Relaxed point defects in GeMg11Se8S4 (R-3m)

Each is one defect in a periodic cell, named by the atoms that it adds and removes. Nearby atoms may have rearranged, and its site needn't be the most stable one. Unless it was free, the lattice is the bulk crystal's, which may come from another functional.

Ge in place of one S atom (Ge4Mg33S11Se24, charge -2), loosely relaxed in r2SCAN:
72
Lattice="-3.8057 -2.1972 -9.4621 7.6113 4.3944 -9.4621 0 -13.1832 0" pbc="T T T"
Mg 3.805 0.054 -17.517
Mg 3.79 -6.601 -17.442
Se 1.851 -5.461 -15.875
Se 1.911 -12.075 -15.831
Se 3.799 -8.785 -15.784
Se 3.809 -2.185 -15.832
Mg 1.902 -9.903 -14.2
Ge 3.845 -6.664 -14.196
Mg 1.912 -3.311 -14.196
Mg 3.788 0.004 -14.204
Se 5.704 -7.685 -12.609
Se -0.01 -4.393 -12.562
Se 3.823 2.201 -12.555
Se -0.003 -10.956 -12.546
Se 1.869 -7.701 -12.54
Se 3.8 -4.336 -12.513
Se 1.932 -1.114 -12.547
Se 5.677 -1.114 -12.541
Mg -1.892 -9.882 -10.918
Mg 1.897 -9.891 -10.928
Mg 0.001 -6.611 -10.916
Mg 3.817 -6.588 -10.948
Mg -1.948 -3.272 -10.876
Mg 1.908 -3.285 -10.921
Mg 5.697 -3.284 -10.921
Mg -0.018 -0.013 -10.946
Mg 3.797 -0.006 -10.923
Mg 5.753 3.322 -10.877
S 1.901 -12.082 -9.462
S -1.859 -12.005 -9.461
S 0.014 -8.811 -9.463
S 3.71 -8.789 -9.469
S -1.852 -5.582 -9.46
S 1.902 -5.494 -9.468
S 5.653 -5.402 -9.466
S 0.089 -2.203 -9.457
S 3.796 -2.183 -9.466
S 7.608 -2.199 -9.46
S 5.667 1.015 -9.475
Mg -1.95 -14.307 -8.052
Mg 5.754 -7.717 -8.058
Mg 0.002 -10.984 -8.002
Mg -1.889 -7.706 -8.013
Mg 1.894 -7.699 -8.007
Mg -0.01 -4.404 -7.979
Mg 3.799 -4.38 -8.009
Mg 1.908 -1.099 -8.007
Mg 5.693 -1.101 -8.008
Mg 3.826 2.204 -7.983
Se -1.879 -9.868 -6.389
Se 1.874 -9.876 -6.383
Se -0.002 -6.654 -6.416
Se 3.818 -6.604 -6.365
Se 1.933 -3.28 -6.387
Se -0.01 -0.01 -6.374
Se 3.798 -0.036 -6.383
Se -1.9 -3.307 -6.32
Mg 0.01 -10.993 -4.728
Mg -1.902 -7.693 -4.731
Mg 1.889 -7.673 -4.735
Mg 3.804 -4.397 -4.736
Ge -0.037 -4.329 -4.733
Mg -1.904 -1.098 -4.736
Mg 1.904 -1.086 -4.724
Ge 3.807 2.193 -4.734
Se 1.889 -12.088 -3.099
Se 0.004 -8.809 -3.098
Se 1.957 -5.527 -3.057
Se -0.001 -2.205 -3.145
Mg 0.017 -4.392 -1.487
Mg -0.006 -11.041 -1.409
Ge 0.001 -0.005 -0.004

Ge in place of one Se atom (Ge4Mg33S12Se23, charge -2), loosely relaxed in r2SCAN:
72
Lattice="-3.8057 -2.1972 -9.4621 7.6113 4.3944 -9.4621 0 -13.1832 0" pbc="T T T"
Mg 3.813 0.016 -17.465
Mg 3.759 -6.58 -17.27
Se 3.789 -8.862 -15.892
Se 1.809 -5.417 -15.914
Se 1.926 1.111 -15.862
Se 3.809 -2.179 -15.832
Mg 1.918 -9.875 -14.21
Mg 5.703 -9.791 -14.155
Mg 0.064 -6.584 -14.216
Mg 1.925 -3.34 -14.221
Ge -0.01 -0.014 -14.165
Mg 3.796 0.002 -14.203
Ge 4.052 -6.731 -13.888
Se 0.004 -4.399 -12.583
Se 1.92 -1.128 -12.562
Se 3.762 2.149 -12.58
Se -0.003 -10.951 -12.543
Se 1.849 -7.724 -12.527
Ge 5.78 -7.723 -12.536
Se 3.811 -4.313 -12.537
Se 5.676 -1.108 -12.545
Mg 5.676 -9.826 -11.002
Mg -0.015 -13.179 -10.939
Mg -1.922 -9.889 -10.927
Mg 1.911 -9.882 -10.939
Mg 0.023 -6.59 -10.935
Mg 3.927 -6.64 -10.944
Mg -1.901 -3.3 -10.935
Mg 1.899 -3.306 -10.95
Mg 5.716 -3.301 -10.934
Mg 3.786 0.019 -10.947
S -1.927 -12.088 -9.483
S 1.889 -12.074 -9.474
S -0.001 -8.794 -9.478
S -1.887 -5.501 -9.464
S 1.917 -5.494 -9.47
S 0.002 -2.218 -9.477
S 3.764 -2.154 -9.501
S 7.601 -2.171 -9.476
S 5.699 1.118 -9.481
S 3.768 -8.813 -9.399
S 5.708 -5.432 -9.411
S -3.771 -2.237 -9.449
Mg -1.926 -14.29 -7.992
Mg -0.025 -10.985 -7.991
Mg 3.787 -10.975 -7.954
Mg -1.903 -7.699 -8.011
Mg 1.9 -7.704 -7.988
Mg 5.726 -7.689 -8.015
Mg 0.004 -4.396 -7.966
Mg 3.816 -4.356 -8.004
Mg 1.892 -1.09 -8.014
Mg 5.68 -1.096 -8.016
Se 1.847 -9.883 -6.354
Se -1.864 -9.84 -6.445
Se 0 -6.621 -6.409
Se 3.8 -6.593 -6.353
Se -1.918 -3.279 -6.358
Se 1.929 -3.277 -6.392
Se 0.023 -0.021 -6.425
Se 3.797 -0.018 -6.387
Mg -0.085 -11.021 -4.692
Mg -1.904 -7.707 -4.749
Mg 1.904 -7.678 -4.733
Ge 0.015 -4.378 -4.706
Mg 1.891 -1.088 -4.745
Se 0.023 -8.718 -3.121
Se 1.959 -5.501 -3.081
Se 0.038 -2.211 -3.089
Se 1.92 1.073 -3.079
Mg -0.073 -10.969 -1.527
Mg 0.004 -4.402 -1.485

Ge in place of one Se atom (Ge4Mg33S12Se23, charge -1, atomic moments summing to 0.6 μB), relaxed in r2SCAN:
72
Lattice="-3.8057 -2.1972 -9.4621 7.6113 4.3944 -9.4621 0 -13.1832 0" pbc="T T T"
Mg 3.804 0.017 -17.472
Mg 3.784 -6.566 -17.369
Se 1.936 -12.064 -15.862
Se 3.79 -8.831 -15.863
Se 1.871 -5.465 -15.852
Se 3.807 -2.185 -15.818
Mg 1.888 -9.899 -14.195
Mg 5.699 -9.846 -14.209
Mg 0.033 -6.58 -14.203
Mg 1.93 -3.34 -14.198
Mg 5.69 -3.319 -14.194
Ge 0 -0.019 -14.162
Mg 3.8 -0.006 -14.199
Ge 4.043 -6.85 -14.03
Se 1.873 -7.719 -12.55
Ge 5.818 -7.717 -12.585
Se 0.004 -4.398 -12.578
Se 1.932 -1.129 -12.552
Se 3.766 2.159 -12.582
Se -0.006 -10.953 -12.534
Se 3.814 -4.368 -12.521
Se 5.682 -1.102 -12.541
Mg -1.919 -9.872 -10.928
Mg 1.902 -9.889 -10.936
Mg 5.616 -9.854 -10.947
Mg 0.014 -6.577 -10.935
Mg 3.885 -6.644 -10.935
Mg -1.901 -3.291 -10.931
Mg 1.918 -3.314 -10.942
Mg 5.699 -3.296 -10.936
Mg 0.001 0 -10.942
Mg 3.796 0.013 -10.94
S -1.921 -12.079 -9.478
S 1.897 -12.077 -9.474
S -0.002 -8.777 -9.471
S -1.902 -5.488 -9.464
S 1.905 -5.497 -9.463
S -3.803 -2.196 -9.458
S 0.003 -2.214 -9.479
S 3.791 -2.167 -9.468
S 7.595 -2.172 -9.474
S 5.696 1.117 -9.47
S 3.764 -8.808 -9.405
S 5.703 -5.447 -9.418
Mg -0.016 -10.985 -7.997
Mg -1.918 -7.687 -8.003
Mg 1.891 -7.687 -7.983
Mg 5.698 -7.68 -8.012
Mg 0.005 -4.392 -7.974
Mg 3.825 -4.369 -7.989
Mg -1.899 -1.096 -8.017
Mg 1.898 -1.094 -8.01
Mg 5.7 -1.107 -7.987
Mg 3.789 -10.989 -7.944
Se -1.874 -9.851 -6.431
Se 1.854 -9.876 -6.365
Se -0.01 -6.613 -6.387
Se -1.929 -3.271 -6.377
Se 1.934 -3.28 -6.393
Se 0.03 -0.019 -6.431
Se 3.806 -0.033 -6.38
Se 3.801 -6.588 -6.344
Mg -0.019 -11.002 -4.725
Mg 1.902 -7.673 -4.728
Ge -0.001 -4.37 -4.723
Mg 1.896 -1.087 -4.745
Se 0.018 -8.713 -3.121
Se 1.943 -5.488 -3.076
Se -0.004 -2.138 -3.081
Se 1.918 1.08 -3.073
Mg -0.047 -10.927 -1.52
Mg -0.008 -4.379 -1.488

Ge in place of one Mg atom (Ge4Mg32S12Se24, charge +1, atomic moments summing to 0.7 μB), loosely relaxed in r2SCAN:
72
Lattice="-3.8057 -2.1972 -9.4621 7.6113 4.3944 -9.4621 0 -13.1832 0" pbc="T T T"
Mg 3.831 -0.022 -17.483
Mg 3.801 -6.59 -17.438
Se 3.801 -8.833 -15.853
Se 1.864 -5.463 -15.855
Se 3.816 -2.198 -15.822
Se 1.945 1.121 -15.823
Mg 1.911 -9.84 -14.187
Ge 3.806 -6.591 -14.196
Mg 1.937 -3.319 -14.196
Mg 3.853 -0.022 -14.188
Ge 0.004 -0.001 -14.068
Se 0.003 -10.994 -12.598
Se 0 -4.397 -12.588
Se 1.901 -1.096 -12.598
Se 3.807 2.194 -12.579
Se 1.88 -7.71 -12.53
Se 5.742 -7.709 -12.543
Se 3.806 -4.349 -12.548
Se 5.682 -1.114 -12.53
Mg 3.811 -6.564 -10.959
Mg -1.928 -9.899 -10.929
Mg 1.942 -9.901 -10.913
Mg 0.006 -6.591 -10.932
Mg -1.885 -3.326 -10.928
Mg 1.882 -3.316 -10.929
Mg 5.715 -3.296 -10.933
Mg -0.027 -0.019 -10.893
Mg 3.816 0.036 -10.912
Mg 5.703 3.289 -10.924
S -1.916 -12.091 -9.479
S 0.011 -8.819 -9.488
S 3.817 -8.748 -9.477
S -1.884 -5.505 -9.467
S 1.9 -5.492 -9.473
S 5.71 -5.475 -9.467
S -0.009 -2.209 -9.477
S 3.787 -2.178 -9.488
S 1.858 1.07 -9.496
S 5.753 1.083 -9.477
Mg -0.007 -11.005 -8.02
Mg -1.901 -7.698 -8.013
Mg 1.92 -7.675 -8.023
Mg 5.705 -7.662 -8.022
Mg 0.003 -4.405 -7.977
Mg 3.802 -4.394 -8.012
Mg -1.905 -1.102 -8.004
Mg 1.885 -1.1 -8.02
Mg 5.733 -1.097 -8.023
Ge 3.832 2.206 -7.823
Se -1.863 -9.874 -6.404
Se 1.876 -9.868 -6.358
Se 0.01 -6.646 -6.394
Se 3.813 -6.588 -6.359
Se -1.94 -3.283 -6.391
Se 1.937 -3.271 -6.404
Se 0.002 -0.002 -6.363
Se 3.811 -0.039 -6.359
Mg -0.04 -11.002 -4.733
Mg -1.897 -7.692 -4.74
Mg 1.902 -7.653 -4.734
Ge 0.004 -4.4 -4.734
Mg 3.81 -4.394 -4.741
Mg -1.9 -1.1 -4.737
Mg 1.872 -1.129 -4.732
Se 0.002 -8.793 -3.126
Se 1.946 -5.52 -3.087
Se 0.004 -2.165 -3.081
Se 1.901 1.096 -3.132
Mg -0.015 -10.961 -1.466
Mg 0.03 -4.41 -1.497
S 0.002 -6.6 -0.01
S 0.012 0.003 -0.023

Ge in place of one Mg atom (Ge7Mg65S24Se48, charge +2), relaxed in r2SCAN:
144
Lattice="-3.8057 -10.986 9.4621 -11.417 2.1972 9.4621 -11.417 -2.1972 -9.4621" pbc="T T T"
Se -13.289 -3.273 -6.372
Mg -13.313 -7.687 -4.725
Ge -15.21 -4.389 -4.726
Mg -11.413 -4.39 -4.72
Mg -13.313 -1.097 -4.719
Mg -9.514 -1.098 -4.721
Se -13.296 -5.507 -3.065
Se -9.53 -5.504 -3.067
Se -15.217 -2.164 -3.056
Se -11.414 -2.198 -3.095
Se -7.613 -2.166 -3.059
Mg -13.322 -7.696 -1.46
Mg -15.252 -4.41 -1.503
Mg -11.415 -4.391 -1.464
Mg -7.572 -4.408 -1.507
Mg -17.115 -1.086 -1.452
Mg -13.311 -1.095 -1.461
Mg -9.515 -1.099 -1.46
Mg -5.711 -1.094 -1.456
S -17.127 -9.888 0.006
S -13.32 -9.886 0.009
S -15.227 -6.587 -0.002
S -11.41 -6.573 0.019
S -17.117 -3.289 0.008
S -13.292 -3.28 0.036
S -9.535 -3.282 0.037
S -5.709 -3.291 0.008
S -19.014 0.002 0.017
S -15.196 0.004 0.027
S -11.411 -0.024 0.038
S -7.622 -0.003 0.026
S -3.817 -0.003 0.015
Mg -17.135 -12.079 1.473
Mg -13.302 -12.077 1.471
Mg -19.033 -8.8 1.472
Mg -15.224 -8.788 1.494
Mg -11.412 -8.794 1.466
Mg -20.929 -5.494 1.479
Mg -17.12 -5.487 1.466
Mg -13.343 -5.497 1.451
Mg -9.479 -5.498 1.455
Mg -5.701 -5.486 1.466
Mg -22.831 -2.191 1.481
Mg -19.014 -2.188 1.507
Mg -15.23 -2.21 1.457
Mg -7.593 -2.214 1.459
Mg -3.808 -2.192 1.51
Ge -11.409 -2.193 1.595
Se -19.024 -10.985 3.132
Se -15.216 -11.024 3.081
Se -11.408 -10.977 3.128
Se -20.899 -7.673 3.09
Se -17.158 -7.666 3.074
Se -9.543 -7.657 3.09
Se -13.273 -7.65 3.087
Se -22.826 -4.385 3.114
Se -19.021 -4.427 3.081
Se -15.206 -4.384 3.111
Se -7.611 -4.388 3.117
Se -3.801 -4.429 3.082
Se -20.953 -1.073 3.087
Se -17.064 -1.073 3.095
Se -9.501 -1.089 3.15
Se -5.761 -1.076 3.095
Se -11.413 -4.402 3.154
Se -13.324 -1.09 3.151
Mg -9.52 -12.079 4.744
Ge -22.825 -8.775 4.745
Mg -19.024 -8.785 4.739
Ge -15.221 -8.799 4.725
Mg -11.417 -8.794 4.741
Ge -7.605 -8.783 4.742
Mg -20.928 -5.49 4.738
Mg -17.126 -5.494 4.726
Mg -13.35 -5.529 4.74
Mg -9.475 -5.529 4.744
Mg -5.698 -5.497 4.731
Ge -19.035 -2.191 4.731
Mg -15.267 -2.205 4.744
Mg -7.56 -2.205 4.748
Mg -20.918 -12.074 4.75
Ge -11.411 -2.192 4.834
Se -13.261 -3.263 6.272
Se -9.562 -3.271 6.274
Se -11.414 -0.051 6.278
Se -20.893 -9.9 6.395
Se -17.139 -9.896 6.393
Se -13.296 -9.904 6.398
Se -9.537 -9.9 6.383
Se -5.676 -9.915 6.394
Se -22.832 -6.552 6.387
Se -19.021 -6.586 6.35
Se -11.414 -6.594 6.357
Se -3.804 -6.59 6.351
Se -15.207 -6.537 6.379
Se -7.624 -6.55 6.389
Se -17.068 -3.31 6.385
Se -5.765 -3.319 6.39
Se -15.221 0.007 6.358
Se -7.605 0.005 6.364
Mg -22.822 -8.781 7.985
Mg -19.023 -8.774 8.001
Mg -11.416 -8.793 8.003
Mg -7.617 -8.791 7.996
Mg -3.804 -8.776 8.008
Mg -15.215 -8.748 7.954
Mg -20.92 -5.497 8
Mg -17.122 -5.491 7.994
Mg -13.286 -5.526 8.012
Mg -9.543 -5.537 8.023
Mg -5.705 -5.504 8.003
Mg -7.594 -2.152 8.017
Mg -15.233 -2.148 8.014
Mg -13.368 1.099 8.025
Mg -9.459 1.099 8.025
Mg -11.41 -2.193 8.085
S -15.179 -4.369 9.427
S -7.645 -4.375 9.429
S -11.415 2.162 9.434
S -20.915 -7.678 9.478
S -17.107 -7.681 9.46
S -13.315 -7.692 9.469
S -9.527 -7.698 9.478
S -19.016 -4.382 9.457
S -11.415 -4.394 9.451
S -13.316 -1.095 9.452
S -9.509 -1.094 9.456
Mg -20.928 -9.874 10.934
Mg -13.324 -9.859 10.925
Mg -9.508 -9.882 10.944
Mg -17.106 -9.85 10.919
Mg -15.21 -6.587 10.93
Mg -13.312 -3.292 10.94
Mg -19.011 -6.579 10.951
Mg -11.417 -6.596 10.977
Se -17.085 -5.47 12.536
Se -13.348 -5.471 12.546
Se -19.013 -8.826 12.554
Se -15.216 -8.788 12.583
Se -11.425 -8.842 12.561
Mg -17.135 -9.833 14.209
Mg -13.3 -9.833 14.215
Mg -15.216 -6.581 14.198
Se -13.356 -7.722 15.862

One Ge vacancy (Ge5Mg66S24Se48, charge -2), relaxed in r2SCAN:
143
Lattice="-3.8057 -10.986 9.4621 -11.417 2.1972 9.4621 -11.417 -2.1972 -9.4621" pbc="T T T"
Se -13.281 -3.278 -6.385
Mg -11.417 -4.395 -4.731
Mg -13.32 -1.1 -4.728
Mg -9.51 -1.1 -4.727
Se -13.285 -5.511 -3.076
Se -9.552 -5.512 -3.076
Se -15.223 -2.159 -3.081
Se -11.417 -2.198 -3.113
Se -7.615 -2.161 -3.078
Mg -13.323 -7.691 -1.468
Mg -15.212 -4.389 -1.477
Mg -7.623 -4.392 -1.474
Mg -17.139 -1.109 -1.467
Mg -5.696 -1.105 -1.466
Mg -11.418 -4.375 -1.443
Mg -13.304 -1.112 -1.441
Mg -9.533 -1.111 -1.44
S -15.22 -13.159 0.02
S -17.116 -9.883 0.005
S -13.32 -9.888 0.001
S -19.001 -6.599 0.026
S -15.211 -6.594 0.009
S -11.419 -6.616 -0.019
S -7.623 -6.599 0.009
S -20.925 -3.292 0.002
S -17.125 -3.296 0.001
S -13.325 -3.3 -0.001
S -9.51 -3.299 -0.001
S -5.708 -3.296 0.001
Mg -20.946 -5.48 1.442
Mg -22.833 -2.217 1.443
Mg -17.123 -12.084 1.467
Mg -13.315 -12.085 1.469
Mg -19.024 -8.788 1.466
Mg -15.214 -8.784 1.5
Mg -11.417 -8.789 1.476
Mg -17.111 -5.483 1.468
Mg -13.274 -5.478 1.492
Mg -9.559 -5.48 1.491
Mg -5.72 -5.487 1.467
Mg -19.037 -2.203 1.477
Mg -15.194 -2.168 1.486
Mg -7.637 -2.166 1.483
Mg -3.793 -2.2 1.474
Mg -11.417 -2.198 1.765
Se -19.021 -10.981 3.11
Se -15.219 -11.02 3.086
Se -11.417 -10.986 3.112
Se -20.896 -7.663 3.075
Se -17.149 -7.669 3.09
Se -13.293 -7.675 3.094
Se -9.542 -7.674 3.084
Se -11.416 -4.45 3.071
Se -22.833 -4.394 3.113
Se -19.028 -4.433 3.082
Se -15.223 -4.395 3.108
Se -7.605 -4.393 3.105
Se -3.801 -4.431 3.079
Se -20.965 -1.082 3.077
Se -17.106 -1.087 3.086
Se -13.369 -1.073 3.067
Se -9.462 -1.069 3.061
Se -5.725 -1.083 3.081
Mg -19.028 -8.789 4.731
Ge -15.212 -8.774 4.749
Mg -11.413 -8.777 4.734
Ge -7.61 -8.787 4.733
Mg -20.93 -5.492 4.728
Mg -17.112 -5.484 4.737
Mg -5.72 -5.486 4.733
Mg -1.905 -5.493 4.728
Mg -13.269 -5.404 4.737
Mg -9.561 -5.407 4.732
Ge -19.013 -2.2 4.733
Mg -15.122 -2.198 4.733
Mg -7.71 -2.197 4.73
Ge -3.82 -2.196 4.73
Mg -13.272 1.013 4.73
Mg -9.564 1.009 4.726
Mg -17.113 1.092 4.73
Mg -5.721 1.088 4.725
Se -20.906 -9.909 6.373
Se -17.159 -9.915 6.388
Se -13.289 -9.912 6.389
Se -9.541 -9.905 6.38
Se -5.68 -9.903 6.379
Se -22.837 -6.558 6.377
Se -19.034 -6.597 6.353
Se -15.229 -6.567 6.387
Se -11.416 -6.594 6.36
Se -7.607 -6.559 6.381
Se -3.805 -6.592 6.351
Se -17.109 -3.313 6.382
Se -13.371 -3.325 6.402
Se -9.463 -3.322 6.396
Se -5.727 -3.308 6.377
Se -15.228 -0.001 6.358
Se -7.61 0.001 6.354
Se -11.417 0.056 6.391
Mg -11.415 -2.197 7.698
Mg -22.842 -8.794 7.963
Mg -19.032 -8.79 7.997
Mg -15.226 -8.801 7.993
Mg -11.415 -8.775 7.997
Mg -7.601 -8.783 7.963
Mg -3.805 -8.789 7.987
Mg -20.933 -5.495 7.996
Mg -17.135 -5.498 8.004
Mg -13.333 -5.455 7.981
Mg -5.7 -5.488 7.993
Mg -9.498 -5.445 7.974
Mg -15.197 -2.229 7.98
Mg -7.639 -2.226 7.977
Mg -13.274 1.085 7.972
Mg -9.56 1.084 7.971
S -19.055 -10.978 9.437
S -11.393 -10.973 9.435
S -22.844 -10.984 9.454
S -15.224 -10.983 9.462
S -7.599 -10.979 9.454
S -20.94 -7.695 9.458
S -17.139 -7.699 9.472
S -13.319 -7.69 9.463
S -9.5 -7.682 9.453
S -15.246 -4.408 9.49
S -11.415 -4.398 9.463
S -13.323 -1.096 9.464
Mg -20.938 -9.893 10.932
Mg -13.306 -9.926 10.944
Mg -9.503 -9.883 10.922
Mg -15.224 -6.605 10.928
Mg -11.413 -6.58 10.932
Mg -13.3 -3.284 10.903
Mg -17.141 -9.935 10.951
Mg -19.038 -6.597 10.963
Se -19.032 -8.821 12.545
Se -11.409 -8.814 12.538
Se -17.097 -5.475 12.545
Se -13.35 -5.47 12.536
Se -15.223 -8.786 12.564
Mg -15.225 -6.604 14.191
Ge -11.425 -6.608 14.178
Se -13.345 -7.706 15.832
